Relaxed structures from a DFT study of the aqueous cleavage of the Ge-H bond of GeH(GeH3)2-H (a cluster model of germanium) by water (helped by ethylenediamine); 3 further explicit waters

They can include metastable forms and fragments. Learned potentials proposed many of the starting structures.

The reactants' complex (2 C, 3 Ge, 24 H, 2 N and 4 O atoms, singlet), relaxed in B3LYP-D4 in a continuum of water:
35
pbc="F F F"
Ge 1.292 0.568 -3.209
Ge 2.137 -1.014 -1.559
Ge 0.882 -3.104 -1.515
H 3.622 -1.321 -1.86
O -1.491 -2.06 1.39
N -0.157 1.834 0.253
C -1.544 1.587 0.666
C -2.429 0.915 -0.382
N -1.954 -0.434 -0.723
O 0.664 0.925 4.017
O 0.933 -1.301 2.346
O 1.07 3.107 2.306
H 1.93 1.96 -3.012
H -0.237 0.72 -3.096
H 1.622 0.081 -4.635
H 2.106 -0.345 -0.165
H 1.011 -3.802 -0.145
H -0.613 -2.867 -1.801
H 1.427 -4.06 -2.597
H -1.406 -2.951 1.019
H -1.681 -1.46 0.59
H 0.339 0.956 0.091
H -0.13 2.349 -0.63
H -1.521 0.975 1.582
H -2.001 2.553 0.936
H -3.448 0.827 0.026
H -2.49 1.566 -1.275
H -1.08 -0.383 -1.25
H -2.62 -0.891 -1.35
H 0.832 1.708 3.445
H 0.753 0.154 3.412
H 0.054 -1.585 1.981
H 1.462 -1.079 1.564
H 2.008 3.211 2.089
H 0.657 2.661 1.492

The products' complex (2 C, 3 Ge, 24 H, 2 N and 4 O atoms, singlet), relaxed in B3LYP-D4 in a continuum of water:
35
pbc="F F F"
Ge 2.861 0.455 0.52
Ge 0.943 1.437 1.672
Ge 0.049 -0.011 3.426
H 1.616 3.871 -0.909
O -0.06 1.755 -2.294
N -2.671 0.356 0.705
C -2.689 -1.115 0.745
C -1.917 -1.732 -0.421
N -0.472 -1.479 -0.425
O 1.912 -0.03 -3.219
O 0.902 -2.467 -2.517
O -0.361 1.755 0.431
H 4.068 0.395 1.481
H 3.266 1.286 -0.715
H 2.541 -0.98 0.058
H 1.298 2.836 2.231
H -1.407 0.366 3.77
H 0.907 0.131 4.701
H 0.083 -1.486 2.981
H -0.099 1.723 -1.308
H 0.644 1.123 -2.558
H -3.124 0.733 1.539
H -1.197 1.198 0.578
H -2.233 -1.438 1.694
H -3.721 -1.513 0.729
H -2.079 -2.822 -0.406
H -2.333 -1.363 -1.374
H -0.286 -0.476 -0.475
H 1.946 4.378 -0.447
H 1.585 -0.939 -2.994
H 2.699 0.094 -2.666
H 0.344 -2.142 -1.727
H 0.264 -2.791 -3.17
H -0.055 -1.798 0.453
H -3.224 0.687 -0.09

An intermediate (2 C, 3 Ge, 24 H, 2 N and 4 O atoms, singlet), relaxed in B3LYP-D4 in a continuum of water:
35
pbc="F F F"
Ge 1.27 -0.126 -3.988
Ge 0.969 -1.693 -1.807
Ge -1.453 -1.627 -2.099
H 1.745 -0.646 -0.982
O -1.18 2.9 2.416
N -0.701 -0.898 1.621
C 0.207 -0.491 2.7
C 1.454 0.221 2.198
N 1.167 1.523 1.526
O -0.004 1.988 -1.037
O -2.052 1.135 0.52
O 0.867 -2.789 -0.063
H 0.578 -0.503 -5.353
H 0.75 1.358 -3.828
H 2.74 0.158 -4.486
H 1.764 -2.824 -2.501
H -1.836 -2.506 -3.315
H -2.26 -2.147 -0.885
H -1.947 -0.198 -2.415
H -1.665 2.314 1.784
H -1.518 2.662 3.292
H -1.474 -1.431 2.026
H -0.213 -1.552 0.987
H 0.565 -1.355 3.289
H -0.335 0.168 3.397
H 2.011 -0.4 1.483
H 2.109 0.437 3.053
H 0.433 2.074 2.027
H 2.015 2.1 1.485
H -0.864 1.665 -0.677
H 0.131 1.516 -1.875
H -2.942 0.827 0.295
H -1.548 0.323 0.897
H 0.388 -3.615 -0.23
H 0.829 1.433 0.544

An intermediate (2 C, 3 Ge, 24 H, 2 N and 4 O atoms, singlet), relaxed in B3LYP-D4 in a continuum of water:
35
pbc="F F F"
Ge 2.012 -1.876 1.595
Ge 2.14 0.553 1.375
Ge 1.145 1.738 3.265
H -1.481 -2.261 -2.172
O 1.711 -0.209 -2.537
N -1.05 2.398 0.319
C -2.158 1.505 0.689
C -2.329 0.365 -0.304
N -1.229 -0.631 -0.247
O -0.876 -0.262 -3.718
O 0.931 -2.854 -2.124
O 1.215 1.011 -0.143
H 2.699 -2.321 2.903
H 2.703 -2.589 0.414
H 0.537 -2.326 1.641
H 3.591 1.017 1.105
H -0.288 1.227 3.514
H 1.087 3.257 3.002
H 1.984 1.487 4.534
H 1.551 0.253 -1.679
H 1.534 -1.16 -2.344
H -0.906 3.097 1.052
H 0.415 1.61 0.046
H -1.955 1.095 1.691
H -3.122 2.042 0.747
H -3.267 -0.171 -0.104
H -2.368 0.748 -1.335
H -0.297 -0.187 -0.345
H -1.334 -1.362 -1.044
H 0.035 -0.112 -3.384
H -1.175 -1.044 -3.181
H -0.063 -2.665 -2.129
H 1.122 -3.156 -1.222
H -1.224 -1.136 0.647
H -1.289 2.92 -0.528
